Relaxed point defects in Zn3MgS3Te (Pmn21)

Each is one defect in a periodic cell, named by the atoms that it adds and removes. Nearby atoms may have rearranged, and its site needn't be the most stable one. Unless it was free, the lattice is the bulk crystal's, which may come from another functional.

Zn in place of one S atom (Mg6S17Te6Zn19, charge +2), relaxed in r2SCAN+rVV10:
48
Lattice="0 6.9353 -6.4273 7.9588 0 -6.4273 -7.9588 -6.9353 -6.4273" pbc="T T T"
Te 0.048 -1.106 -16.854
Zn -0.268 1.214 -15.889
Te 3.927 1.105 -13.759
S -0.085 -5.621 -13.665
S -2.026 -2.399 -13.672
S 2.026 -2.374 -13.634
S -0.025 1.347 -13.639
S 5.878 4.558 -13.637
Te -3.961 1.047 -13.429
Mg -0.022 -1.076 -13.224
Zn -1.947 -4.54 -12.794
Zn -3.997 -1.545 -12.798
Zn 1.884 2.399 -12.822
Zn -1.844 2.483 -12.748
Zn 1.098 -3.893 -10.705
S -3.964 -1.435 -10.465
S 4.027 -1.283 -10.493
S 1.967 2.364 -10.495
S 6.014 2.392 -10.495
S -2 -4.579 -10.427
Te -0.037 -1.078 -10.407
S -1.887 2.447 -10.435
S 3.982 5.612 -10.379
Mg -3.733 0.932 -10.089
Mg -4.055 -5.875 -9.863
Mg 4.017 1.13 -9.937
Zn -5.838 -2.424 -9.553
Zn 2.131 4.49 -9.554
Zn 5.858 4.515 -9.584
Zn -2.123 -2.451 -9.513
Zn 0.043 1.514 -9.535
Zn 2.2 -1.845 -9.326
S -2.04 -2.351 -7.214
Te 3.928 1.069 -7.157
S -0.022 1.327 -7.234
S 2.017 4.511 -7.226
S 2.022 -2.33 -7.147
Mg -0.016 5.823 -6.818
Zn -6.12 -4.587 -6.674
Mg -0.037 -1.046 -6.654
Zn -3.989 -1.36 -6.416
Zn -1.911 2.396 -6.406
Zn 3.999 -1.385 -6.267
Zn 1.831 2.385 -6.311
S 1.912 2.372 -3.973
Te 0.021 -1.084 -3.897
Zn -0.05 1.417 -3.162
Zn -2.099 -2.358 -3.092

Zn in place of one S atom (Mg6S17Te6Zn19, charge +4), loosely relaxed in r2SCAN+rVV10:
48
Lattice="0 6.9353 -6.4273 7.9588 0 -6.4273 -7.9588 -6.9353 -6.4273" pbc="T T T"
Te 0.137 -1.016 -16.805
Zn -0.457 1.206 -15.785
S -1.959 -2.406 -13.649
S 2.081 -2.378 -13.594
Te -3.829 0.991 -13.601
Te 3.94 1.075 -13.565
S -0.017 1.433 -13.61
S -0.021 -5.57 -13.539
Mg 0.108 -0.948 -13.483
S 5.94 4.515 -13.543
Zn 1.883 2.418 -12.752
Zn -3.983 -1.483 -12.749
Zn -1.874 2.475 -12.694
Zn -0.595 -3.244 -11.851
S -1.973 -4.507 -10.476
Te 0.055 -1.137 -10.462
S -3.894 -1.411 -10.438
S 4.063 -1.365 -10.395
S 6.078 2.348 -10.385
S -1.852 2.435 -10.395
S 2.01 2.358 -10.437
S 4.045 5.552 -10.347
Mg -4.052 -5.914 -10.053
Mg 4.04 1.063 -9.971
Mg -3.474 0.829 -9.763
Zn 5.979 4.524 -9.684
Zn -5.754 -2.381 -9.51
Zn 0.088 1.638 -9.47
Zn 2.202 4.464 -9.478
Zn -2.1 -2.407 -9.382
Zn 2.212 -1.876 -9.262
Te 3.755 0.918 -7.161
S -0.026 1.28 -7.208
S 2.075 4.498 -7.155
Zn -5.939 -4.616 -7.055
S 2.018 -2.359 -7.094
S -2.008 -2.341 -7.123
Zn 5.807 2.216 -6.923
Mg 0.032 5.811 -6.814
Mg -0.002 -1.068 -6.524
Zn -3.945 -1.4 -6.285
Zn -1.871 2.361 -6.306
Zn 1.769 2.408 -6.256
Zn 4.023 -1.536 -6.215
S 1.937 2.418 -3.932
Te 0.076 -1.107 -3.768
Zn 0.035 1.388 -3.105
Zn -2.068 -2.393 -2.988

Zn in place of one S atom (Mg6S17Te6Zn19, charge -2), loosely relaxed in r2SCAN+rVV10:
48
Lattice="0 6.9353 -6.4273 7.9588 0 -6.4273 -7.9588 -6.9353 -6.4273" pbc="T T T"
Te -0.037 -0.876 -16.767
Zn -0.155 1.735 -15.682
S 0.007 -5.627 -13.777
Te -3.895 1.021 -13.762
S 5.947 4.565 -13.685
S -2.013 -2.418 -13.633
Te 3.948 1.013 -13.638
S -0.04 1.193 -13.399
Mg 0.054 -1.221 -13.004
Zn -1.807 -4.575 -12.765
Zn -3.959 -1.394 -12.79
Zn 1.865 2.312 -12.677
Zn -1.903 2.388 -12.748
Zn 1.472 -4.242 -10.551
S -2.184 -4.5 -10.475
S -4.009 -1.117 -10.479
S 5.982 2.45 -10.498
S 4.001 -1.305 -10.439
S -1.874 2.378 -10.425
S 4.001 5.612 -10.39
S 1.972 2.348 -10.349
Te 0.175 -1.313 -10.224
Mg -4.135 -5.823 -10.088
Mg -4.152 1.446 -10.129
Mg 4.029 1.064 -9.992
Zn -5.876 -2.254 -9.654
Zn -2.176 -2.324 -9.657
Zn 0.019 1.253 -9.645
Zn 2.102 4.544 -9.583
Zn 5.939 4.594 -9.552
Zn 2.925 -3.155 -9.044
S -5.889 -2.414 -7.336
S -2.064 -2.426 -7.274
S -0.036 1.305 -7.267
Te 3.977 1.062 -7.171
S 2.027 4.581 -7.236
S 2.089 -2.427 -6.978
Mg 0.007 -1.143 -6.94
Mg -0.003 5.894 -6.688
Zn -1.927 2.384 -6.424
Zn 1.827 2.405 -6.416
Zn -5.957 -4.625 -6.343
Zn -3.991 -1.472 -6.325
Zn 4.037 -1.412 -6.275
Te 0.035 -1.058 -4.068
S 1.837 2.485 -4.087
Zn -2.069 -2.366 -3.21
Zn -0.07 1.422 -3.222

Zn in place of one S atom (Mg6S17Te6Zn19, charge -4), loosely relaxed in r2SCAN+rVV10:
48
Lattice="0 6.9353 -6.4273 7.9588 0 -6.4273 -7.9588 -6.9353 -6.4273" pbc="T T T"
Te -0.13 -1.04 -16.803
Zn 0.391 1.435 -15.659
Te -3.79 0.876 -13.937
S 0.036 -5.748 -13.845
Te 3.881 1.113 -13.743
S 5.878 4.588 -13.731
S -1.956 -2.515 -13.555
S -0.024 1.097 -13.341
Mg 0.133 -1.393 -12.861
Zn -3.894 -1.445 -12.787
Zn -1.94 2.33 -12.823
Zn 1.816 2.335 -12.682
Zn -0.676 -4.139 -12.135
Zn 1.326 -4.076 -10.806
S -4.04 -1.136 -10.499
S 4.001 -1.073 -10.483
S 5.887 2.406 -10.473
S -2.182 2.469 -10.492
S 3.973 5.551 -10.434
Mg -4.096 -5.839 -10.295
S -2.144 -4.513 -10.346
S 1.839 2.397 -10.341
Mg -4.599 1.457 -10.224
Te -0.025 -0.993 -10.103
Mg 3.892 1.195 -9.769
Zn -5.889 -2.284 -9.695
Zn -2.253 -2.374 -9.593
Zn -0.27 1.505 -9.596
Zn 2.065 4.577 -9.584
Zn 5.881 4.522 -9.452
Zn 2.438 -2.65 -9.413
S -5.82 -2.463 -7.392
S -2.102 -2.407 -7.214
S -0.135 1.398 -7.217
S 2.025 4.564 -7.243
S 2.015 -2.423 -7.072
Mg -0.035 -1.086 -7.024
Te 4.004 1.11 -7.019
Mg -0.027 5.843 -6.706
Zn -5.826 -4.835 -6.404
Zn -4.041 -1.371 -6.383
Zn -2.038 2.438 -6.386
Zn 1.801 2.384 -6.418
Zn 3.933 -1.403 -6.338
Te -0.014 -1.09 -4.137
S 1.8 2.44 -4.087
Zn -2.169 -2.299 -3.256
Zn -0.123 1.384 -3.246

Zn in place of one S atom (Mg6S17Te6Zn19, charge +3, atomic moments summing to 0.5 μB), relaxed in r2SCAN+rVV10:
48
Lattice="0 6.9353 -6.4273 7.9588 0 -6.4273 -7.9588 -6.9353 -6.4273" pbc="T T T"
Te 0.077 -1.099 -16.887
Zn -0.359 1.119 -15.827
S -2.009 -2.395 -13.677
Te 3.941 1.104 -13.741
S -0.073 -5.615 -13.642
S 2.045 -2.352 -13.64
S -0.029 1.357 -13.624
S 5.893 4.537 -13.62
Te -3.967 1.063 -13.42
Mg -0.003 -1.058 -13.275
Zn -2.007 -4.567 -12.907
Zn -3.984 -1.533 -12.813
Zn 1.894 2.396 -12.825
Zn -1.848 2.487 -12.738
Zn 0.344 -3.707 -11.066
S -1.953 -4.54 -10.453
S -3.955 -1.452 -10.477
S 4.045 -1.3 -10.479
S 2.013 2.359 -10.5
S 6.046 2.383 -10.476
Te -0.004 -1.12 -10.421
S -1.832 2.434 -10.427
S 4.018 5.604 -10.372
Mg -3.609 0.873 -10.026
Mg -4.062 -5.898 -9.857
Mg 4.055 1.113 -9.928
Zn 5.894 4.508 -9.592
Zn -5.827 -2.427 -9.55
Zn 0.109 1.64 -9.478
Zn 2.174 4.482 -9.544
Zn -2.155 -2.416 -9.45
Zn 2.23 -1.835 -9.301
S -2.027 -2.338 -7.178
Te 3.897 1.028 -7.159
S -0.011 1.309 -7.223
S 2.04 4.497 -7.221
S 2.026 -2.343 -7.137
Mg 0.001 5.808 -6.861
Zn -6.111 -4.553 -6.677
Mg -0.013 -1.054 -6.609
Zn -3.98 -1.345 -6.389
Zn -1.901 2.382 -6.383
Zn 4.012 -1.426 -6.257
Zn 1.835 2.385 -6.297
S 1.933 2.369 -3.966
Te 0.045 -1.093 -3.856
Zn -0.021 1.416 -3.154
Zn -2.093 -2.368 -3.066

Zn in place of one S atom (Mg6S17Te6Zn19, charge -1, atomic moments summing to 0.5 μB), relaxed in r2SCAN+rVV10:
48
Lattice="0 6.9353 -6.4273 7.9588 0 -6.4273 -7.9588 -6.9353 -6.4273" pbc="T T T"
Te -0.023 -0.972 -16.833
Zn -0.213 1.502 -15.91
S -0.092 -5.645 -13.793
S 2.033 -2.371 -13.741
S 5.928 4.542 -13.694
S -2.024 -2.382 -13.624
Te 3.947 1.014 -13.573
Te -4.01 1.092 -13.614
S -0.031 1.258 -13.569
Mg 0.025 -1.139 -13.016
Zn -1.883 -4.55 -12.777
Zn -3.974 -1.386 -12.776
Zn -1.881 2.398 -12.779
Zn 1.849 2.353 -12.711
Zn 1.517 -4.17 -10.56
S -2.155 -4.516 -10.456
S -3.987 -1.137 -10.451
S 5.99 2.441 -10.482
S 4.059 -1.314 -10.439
S 1.967 2.342 -10.385
S -1.839 2.36 -10.447
S 4.011 5.622 -10.372
Te 0.198 -1.319 -10.247
Mg -4.121 -5.832 -9.962
Mg 4.025 1.063 -9.985
Mg -4.063 1.39 -9.96
Zn -5.84 -2.276 -9.627
Zn -2.143 -2.322 -9.627
Zn 0.043 1.27 -9.603
Zn 2.128 4.518 -9.573
Zn 5.916 4.57 -9.534
Zn 2.997 -3.063 -9.083
S -2.059 -2.405 -7.261
Te 3.951 1.064 -7.178
S -0.036 1.307 -7.249
S 2.037 4.56 -7.231
S 2.11 -2.403 -7.024
Mg 0.016 -1.129 -6.902
Mg -0.011 5.858 -6.767
Zn -6.204 -4.563 -6.439
Zn -1.915 2.387 -6.397
Zn 1.829 2.396 -6.384
Zn -3.995 -1.486 -6.321
Zn 4.049 -1.394 -6.262
Te 0.07 -1.068 -4.056
S 1.873 2.475 -4.054
Zn -2.006 -2.388 -3.215
Zn -0.053 1.418 -3.245

Zn in place of one S atom (Mg6S17Te6Zn19, charge -3, atomic moments summing to 0.5 μB), loosely relaxed in r2SCAN+rVV10:
48
Lattice="0 6.9353 -6.4273 7.9588 0 -6.4273 -7.9588 -6.9353 -6.4273" pbc="T T T"
Te -0.094 -0.918 -16.759
Zn -0.156 1.697 -15.697
S 0.005 -5.748 -13.866
Te -3.833 0.923 -13.879
Te 3.868 1.087 -13.727
S 5.903 4.568 -13.702
S -1.913 -2.518 -13.565
S -0.06 1.229 -13.399
Mg 0.08 -1.21 -13.015
Zn -3.875 -1.467 -12.813
Zn -1.971 2.391 -12.778
Zn 1.831 2.355 -12.677
Zn -0.685 -4.188 -12.147
Zn 1.355 -4.284 -10.748
S -4.027 -1.133 -10.513
S -2.08 2.442 -10.456
S 5.892 2.408 -10.494
S -2.226 -4.467 -10.352
S 3.954 -1.201 -10.445
S 3.986 5.555 -10.408
Mg -4.163 -5.849 -10.258
S 1.89 2.367 -10.346
Te 0.058 -1.12 -10.202
Mg -4.39 1.43 -10.237
Mg 3.93 1.114 -9.778
Zn -5.883 -2.261 -9.682
Zn -2.228 -2.305 -9.588
Zn -0.161 1.401 -9.63
Zn 2.073 4.556 -9.578
Zn 5.924 4.535 -9.484
Zn 2.449 -2.852 -9.309
S -5.865 -2.426 -7.369
S -0.109 1.356 -7.255
S -2.102 -2.374 -7.223
S 2.037 4.562 -7.238
S 2.041 -2.411 -7.053
Mg -0.019 -1.095 -6.971
Te 4.031 1.115 -7.016
Mg -0.012 5.844 -6.684
Zn -5.916 -4.759 -6.476
Zn -4.044 -1.375 -6.351
Zn -2.016 2.397 -6.41
Zn 1.817 2.367 -6.436
Zn 3.976 -1.385 -6.322
Te -0.001 -1.092 -4.116
S 1.775 2.477 -4.097
Zn -0.13 1.39 -3.269
Zn -2.141 -2.311 -3.222

Zn in place of one Te atom (Mg6S18Te5Zn19, charge +2), relaxed in r2SCAN+rVV10:
48
Lattice="0 6.9353 -6.4273 7.9588 0 -6.4273 -7.9588 -6.9353 -6.4273" pbc="T T T"
Te 0.012 -1.064 -16.783
Zn 0.008 1.45 -15.937
Mg 0.003 -1.092 -13.821
S 5.917 4.545 -13.657
S -0.008 -5.61 -13.648
S -2.036 -2.384 -13.623
S 2.053 -2.38 -13.628
Te -3.981 1.079 -13.604
Te 3.981 1.103 -13.618
S 0.009 1.322 -13.598
Zn -1.872 -4.54 -12.798
Zn -3.995 -1.42 -12.812
Zn -1.883 2.391 -12.799
Zn 1.884 2.405 -12.785
S 1.916 -4.54 -10.461
S -3.958 -1.334 -10.462
S 3.955 -1.288 -10.469
S -1.961 2.385 -10.46
S 1.948 2.354 -10.455
S -1.905 -4.553 -10.444
S 6.039 2.369 -10.449
S 3.985 5.565 -10.429
Zn -0.031 -1.13 -10.265
Mg -3.971 -5.889 -9.982
Mg -3.994 1.075 -9.969
Mg 4.012 1.109 -9.902
Zn -5.825 -2.434 -9.56
Zn 5.835 4.486 -9.554
Zn -2.366 -2.583 -9.459
Zn -0.009 1.789 -9.462
Zn 2.122 4.522 -9.547
Zn 2.415 -2.587 -9.443
S -2.013 -2.366 -7.231
S 2.024 -2.359 -7.226
S 0.003 1.311 -7.248
S 2.026 4.545 -7.219
Te 3.97 1.069 -7.13
Mg -0.009 5.853 -6.78
Mg 0.004 -1.068 -6.672
Zn -6.101 -4.546 -6.389
Zn -3.98 -1.376 -6.381
Zn -1.87 2.407 -6.35
Zn 4.001 -1.422 -6.326
Zn 1.872 2.409 -6.334
S 1.956 2.372 -4.009
Te -0.001 -1.078 -3.923
Zn -2.125 -2.369 -3.132
Zn 0.015 1.433 -3.121

Zn in place of one Te atom (Mg6S18Te5Zn19, charge -2), relaxed in r2SCAN+rVV10:
48
Lattice="0 6.9353 -6.4273 7.9588 0 -6.4273 -7.9588 -6.9353 -6.4273" pbc="T T T"
Te -0.047 -1.106 -16.768
Zn -0.004 1.377 -15.875
S 0.001 -5.622 -13.662
S 5.886 4.614 -13.654
S -2.076 -2.423 -13.605
Te -3.926 1.119 -13.578
Te 3.982 1.091 -13.578
S 2.038 -2.377 -13.539
S 0.002 1.104 -13.505
Zn -1.893 -4.602 -12.752
Zn -4.005 -1.36 -12.762
Zn -1.75 2.477 -12.779
Zn 1.804 2.388 -12.734
Mg -0.067 -1.367 -12.559
S 4.142 -1.348 -10.521
S -1.929 -4.57 -10.426
S 1.948 -4.636 -10.397
S -4.128 -1.297 -10.44
S 1.859 2.335 -10.393
S -1.876 2.384 -10.429
S 3.962 5.605 -10.436
S 5.932 2.366 -10.326
Zn -1.953 -2.129 -10.138
Zn 0.108 -1.006 -9.977
Mg 3.872 1.02 -9.954
Mg -3.915 1.102 -9.955
Mg -3.953 -5.846 -9.938
Zn 2.064 -2.262 -9.923
Zn 2.09 4.494 -9.597
Zn 5.813 4.533 -9.507
Zn -5.904 -2.384 -9.431
Zn -0.069 1.202 -9.273
S -1.924 -2.402 -7.434
S 2.016 -2.46 -7.301
S 2.033 4.615 -7.244
Mg 0.05 -0.935 -7.057
Te 3.903 1.065 -7.132
S -0.032 1.55 -6.951
Mg -0.022 5.852 -6.7
Zn -3.809 -1.45 -6.44
Zn 3.865 -1.463 -6.366
Zn -6.08 -4.571 -6.293
Zn -1.967 2.512 -6.229
Zn 1.894 2.529 -6.235
Te 0.055 -1.072 -4.075
S 1.958 2.412 -3.912
Zn -2.007 -2.416 -3.157
Zn -0.02 1.373 -3.164

Zn in place of one Te atom (Mg6S18Te5Zn19, charge -4), relaxed in r2SCAN+rVV10:
48
Lattice="0 6.9353 -6.4273 7.9588 0 -6.4273 -7.9588 -6.9353 -6.4273" pbc="T T T"
Te -0.012 -1.08 -16.82
Zn 0.027 1.489 -16.021
S -2.025 -2.372 -13.674
S -0.017 1.332 -13.702
S -0.001 -5.596 -13.645
S 2.011 -2.37 -13.641
Te -3.976 1.073 -13.582
S 5.922 4.554 -13.62
Te 3.945 1.04 -13.541
Zn -1.875 -4.502 -12.756
Mg -0.006 -1.032 -12.802
Zn -3.952 -1.417 -12.74
Zn -1.83 2.434 -12.705
Zn 1.816 2.407 -12.712
S -1.974 -4.592 -10.45
S 2.046 -4.639 -10.428
S -4.013 -1.373 -10.434
S 4.032 -1.347 -10.369
Zn 0.068 -1.083 -10.394
S -1.927 2.409 -10.384
S 5.95 2.363 -10.379
S 1.941 2.456 -10.388
S 3.999 5.661 -10.412
Mg 3.859 1.036 -9.959
Mg -3.979 -5.82 -9.934
Mg -3.873 1.011 -9.924
Zn 1.893 -2.276 -9.671
Zn -1.811 -2.225 -9.735
Zn 0.022 1.091 -9.697
Zn 5.845 4.535 -9.556
Zn 2.106 4.59 -9.564
Zn -5.847 -2.384 -9.518
Mg -0.008 -1.103 -7.809
S -2.092 -2.432 -7.174
S 2.056 4.557 -7.202
S 2.079 -2.431 -7.145
Te 3.956 1.089 -7.142
S -0.025 1.371 -7.139
Mg 0.004 5.846 -6.778
Zn -6.081 -4.501 -6.299
Zn -3.962 -1.488 -6.26
Zn 3.945 -1.439 -6.33
Zn -1.877 2.378 -6.31
Zn 1.802 2.4 -6.305
Te 0.045 -1.064 -4.043
S 1.923 2.394 -3.963
Zn -2.027 -2.371 -3.151
Zn -0.033 1.355 -3.15

Zn in place of one Te atom (Mg6S18Te5Zn19, charge +1, atomic moments summing to 0.5 μB), relaxed in r2SCAN+rVV10:
48
Lattice="0 6.9353 -6.4273 7.9588 0 -6.4273 -7.9588 -6.9353 -6.4273" pbc="T T T"
Te 0.02 -1.083 -16.777
Zn 0.047 1.444 -15.957
Mg 0.031 -1.09 -13.788
S 0.005 -5.604 -13.645
S -2.021 -2.377 -13.626
S 2.083 -2.387 -13.631
Te -3.963 1.082 -13.635
Te 3.979 1.098 -13.59
S 0.011 1.327 -13.612
S 5.914 4.559 -13.643
Zn -1.862 -4.536 -12.797
Zn -3.978 -1.403 -12.804
Zn -1.876 2.412 -12.791
Zn 1.879 2.423 -12.753
S 1.974 -4.622 -10.466
S -3.914 -1.328 -10.454
S -1.986 2.462 -10.469
S -1.881 -4.55 -10.445
S 3.89 -1.307 -10.44
S 1.894 2.346 -10.427
S 6.019 2.36 -10.435
S 3.972 5.56 -10.436
Zn 0.122 -0.992 -10.124
Mg -3.959 -5.888 -10.014
Mg -3.929 1.086 -9.94
Mg 3.961 1.097 -9.932
Zn 2.051 -2.494 -9.604
Zn -5.784 -2.433 -9.559
Zn -0.113 1.436 -9.59
Zn 5.83 4.488 -9.562
Zn -2.281 -2.555 -9.465
Zn 2.098 4.498 -9.549
S 2.023 -2.377 -7.249
S -1.976 -2.34 -7.229
S 0.001 1.34 -7.242
S 2.043 4.554 -7.21
Te 3.978 1.072 -7.135
Mg -0.002 5.852 -6.788
Mg 0.052 -1.037 -6.653
Zn -6.08 -4.556 -6.365
Zn -3.949 -1.378 -6.338
Zn 3.967 -1.438 -6.347
Zn -1.863 2.412 -6.347
Zn 1.862 2.407 -6.344
S 1.961 2.375 -4.009
Te -0.014 -1.071 -3.897
Zn -2.18 -2.346 -3.12
Zn 0.014 1.434 -3.124

Zn in place of one Te atom (Mg6S18Te5Zn19, charge -1, atomic moments summing to 0.5 μB), relaxed in r2SCAN+rVV10:
48
Lattice="0 6.9353 -6.4273 7.9588 0 -6.4273 -7.9588 -6.9353 -6.4273" pbc="T T T"
Te -0.009 -1.124 -16.787
Zn 0.013 1.331 -15.886
S -0.002 -5.603 -13.655
S 5.872 4.611 -13.662
S -2.116 -2.442 -13.62
Te 3.994 1.093 -13.602
S 2.001 -2.332 -13.512
Te -3.939 1.131 -13.534
S -0.011 1.132 -13.52
Zn -1.921 -4.626 -12.777
Zn 1.829 2.347 -12.751
Zn -1.762 2.511 -12.793
Zn -4.023 -1.377 -12.741
Mg -0.16 -1.303 -12.685
S 4.023 -1.344 -10.514
S -1.934 -4.685 -10.443
S 1.936 -4.605 -10.387
S -4.017 -1.345 -10.412
S -1.857 2.386 -10.441
S 1.928 2.403 -10.422
S 5.96 2.385 -10.368
S 3.967 5.62 -10.426
Zn -1.902 -2.364 -10.149
Zn 0.066 -1.009 -9.971
Mg -3.902 1.091 -9.987
Mg 3.917 1.054 -9.965
Mg -3.998 -5.858 -9.895
Zn 2.109 -2.377 -9.625
Zn 2.088 4.551 -9.582
Zn 5.826 4.541 -9.524
Zn -5.867 -2.374 -9.425
Zn 0.088 1.27 -9.381
S -1.919 -2.362 -7.473
S 2.006 -2.442 -7.234
Te 3.88 1.068 -7.162
S 2.018 4.621 -7.235
S -0.021 1.527 -7.042
Mg 0.036 -0.935 -6.914
Mg -0.037 5.866 -6.72
Zn -3.837 -1.44 -6.45
Zn -6.098 -4.529 -6.296
Zn 3.901 -1.431 -6.342
Zn -1.939 2.5 -6.272
Zn 1.875 2.525 -6.246
Te 0.001 -1.058 -4.038
S 1.956 2.422 -3.92
Zn -2.082 -2.41 -3.162
Zn -0.015 1.405 -3.15

Zn in place of one Te atom (Mg6S18Te5Zn19, charge -3, atomic moments summing to 0.4 μB), relaxed in r2SCAN+rVV10:
48
Lattice="0 6.9353 -6.4273 7.9588 0 -6.4273 -7.9588 -6.9353 -6.4273" pbc="T T T"
Te -0.03 -1.1 -16.803
Zn 0.026 1.425 -15.966
S 0.005 -5.614 -13.672
S -2.054 -2.405 -13.636
S 2.009 -2.361 -13.586
Te -3.952 1.1 -13.588
Te 3.986 1.051 -13.573
S -0.002 1.221 -13.625
S 5.914 4.586 -13.649
Zn -1.882 -4.569 -12.766
Zn -3.987 -1.387 -12.757
Zn -1.785 2.47 -12.765
Mg -0.066 -1.179 -12.687
Zn 1.833 2.361 -12.717
S -1.947 -4.606 -10.451
S 2.004 -4.637 -10.423
S 4.064 -1.353 -10.449
S -4.065 -1.346 -10.442
S -1.923 2.43 -10.433
S 1.899 2.397 -10.39
S 5.944 2.366 -10.367
S 3.986 5.632 -10.421
Zn 0.097 -1.003 -10.198
Zn -1.871 -2.206 -9.988
Mg 3.867 1.027 -9.972
Mg -3.887 1.052 -9.954
Mg -3.971 -5.835 -9.941
Zn 1.961 -2.283 -9.733
Zn 2.079 4.555 -9.609
Zn -5.88 -2.382 -9.474
Zn -0.061 1.185 -9.488
Zn 5.832 4.532 -9.531
Mg 0.058 -1.024 -7.542
S -2.021 -2.421 -7.352
S 2.082 -2.481 -7.205
Te 3.93 1.068 -7.153
S 2.045 4.588 -7.244
S -0.019 1.459 -7.072
Mg -0.003 5.849 -6.747
Zn -3.879 -1.483 -6.352
Zn -6.083 -4.527 -6.306
Zn 3.924 -1.454 -6.339
Zn -1.91 2.444 -6.284
Zn 1.851 2.47 -6.284
Te 0.044 -1.066 -4.125
S 1.94 2.406 -3.948
Zn -2.011 -2.362 -3.172
Zn -0.024 1.344 -3.177

One Mg vacancy (Mg11S36Te12Zn36, charge -2), relaxed in r2SCAN+rVV10:
95
Lattice="7.9588 6.9353 -6.4273 -7.9588 6.9353 -6.4273 0 13.8707 6.4273" pbc="T T T"
Te 0.002 12.794 -10.358
Zn -2.115 11.444 -9.549
Zn 2.115 11.445 -9.544
Zn 0 15.309 -9.536
Te -3.979 8.021 -7.174
Te 3.98 8.021 -7.175
S -0.001 8.304 -7.224
S -2.046 11.507 -7.206
S 2.044 11.504 -7.203
S -0.001 15.207 -7.209
S -1.985 18.463 -7.154
S 1.985 18.46 -7.155
S -0.002 22.079 -7.153
Te -3.979 14.947 -7.139
Te 3.98 14.948 -7.139
Mg -0.001 12.805 -6.73
Mg -0.002 26.654 -6.728
Zn -6.093 9.347 -6.326
Zn -1.87 9.348 -6.339
Zn 1.87 9.345 -6.337
Zn 6.092 9.351 -6.326
Zn -3.999 12.457 -6.32
Zn 3.997 12.458 -6.319
Zn 1.862 16.349 -6.348
Zn -1.864 16.351 -6.349
Te -0.002 5.856 -4.065
S -3.985 5.606 -4.001
S 3.981 5.605 -3.999
S -6.015 9.321 -3.994
S -1.949 9.306 -4
S 1.949 9.309 -3.998
S 6.014 9.321 -3.995
S -3.998 12.523 -3.988
S 3.999 12.521 -3.988
S -6.033 16.224 -3.985
S -1.953 16.236 -3.996
S 1.952 16.236 -3.995
S 6.032 16.222 -3.986
S -3.992 19.458 -4.005
S 3.989 19.456 -4.005
Te -0.001 19.709 -4.024
S -1.94 23.181 -4.003
S 1.938 23.184 -4.002
Te 0 12.779 -3.937
Mg -3.971 21.872 -3.562
Mg 3.967 21.872 -3.562
Mg -3.99 8.018 -3.495
Mg 3.99 8.018 -3.495
Mg -3.985 14.943 -3.488
Mg 3.983 14.942 -3.488
Zn -2.091 4.541 -3.151
Zn -0.001 22.148 -3.157
Zn 2.087 4.54 -3.15
Zn 0 8.325 -3.146
Zn -2.126 11.462 -3.108
Zn 2.127 11.464 -3.106
Zn -0.001 15.301 -3.144
Zn -5.836 18.376 -3.114
Zn -2.077 18.423 -3.149
Zn 2.074 18.422 -3.148
Zn 5.836 18.374 -3.118
Zn -5.867 11.471 -2.999
Zn 5.872 11.47 -2.997
S -0.001 1.333 -0.787
S -2.026 4.56 -0.804
S 2.026 4.557 -0.805
S 0 8.254 -0.807
S -2.025 11.492 -0.775
S 2.023 11.49 -0.775
S -0.002 15.208 -0.799
S -5.917 18.444 -0.778
S -2.062 18.416 -0.79
S 2.06 18.415 -0.789
S 5.914 18.444 -0.78
Te -3.996 14.938 -0.703
Te 3.991 14.939 -0.703
Mg -0.001 19.727 -0.541
Mg -0.001 12.796 -0.299
Mg 0.001 5.855 -0.246
Zn -1.859 9.337 0.103
Zn 1.86 9.335 0.105
Zn -4.039 12.391 0.071
Zn 4.036 12.391 0.07
Zn -6.167 16.263 0.067
Zn -1.884 16.264 0.074
Zn 1.877 16.265 0.078
Zn 6.163 16.264 0.065
Zn -3.979 19.394 0.09
Zn 3.977 19.394 0.091
S -1.942 16.242 2.424
S 1.934 16.241 2.427
Te 0.002 5.843 2.501
Te 0.001 12.775 2.489
Zn -0.006 15.274 3.299
Zn -0.001 8.309 3.433
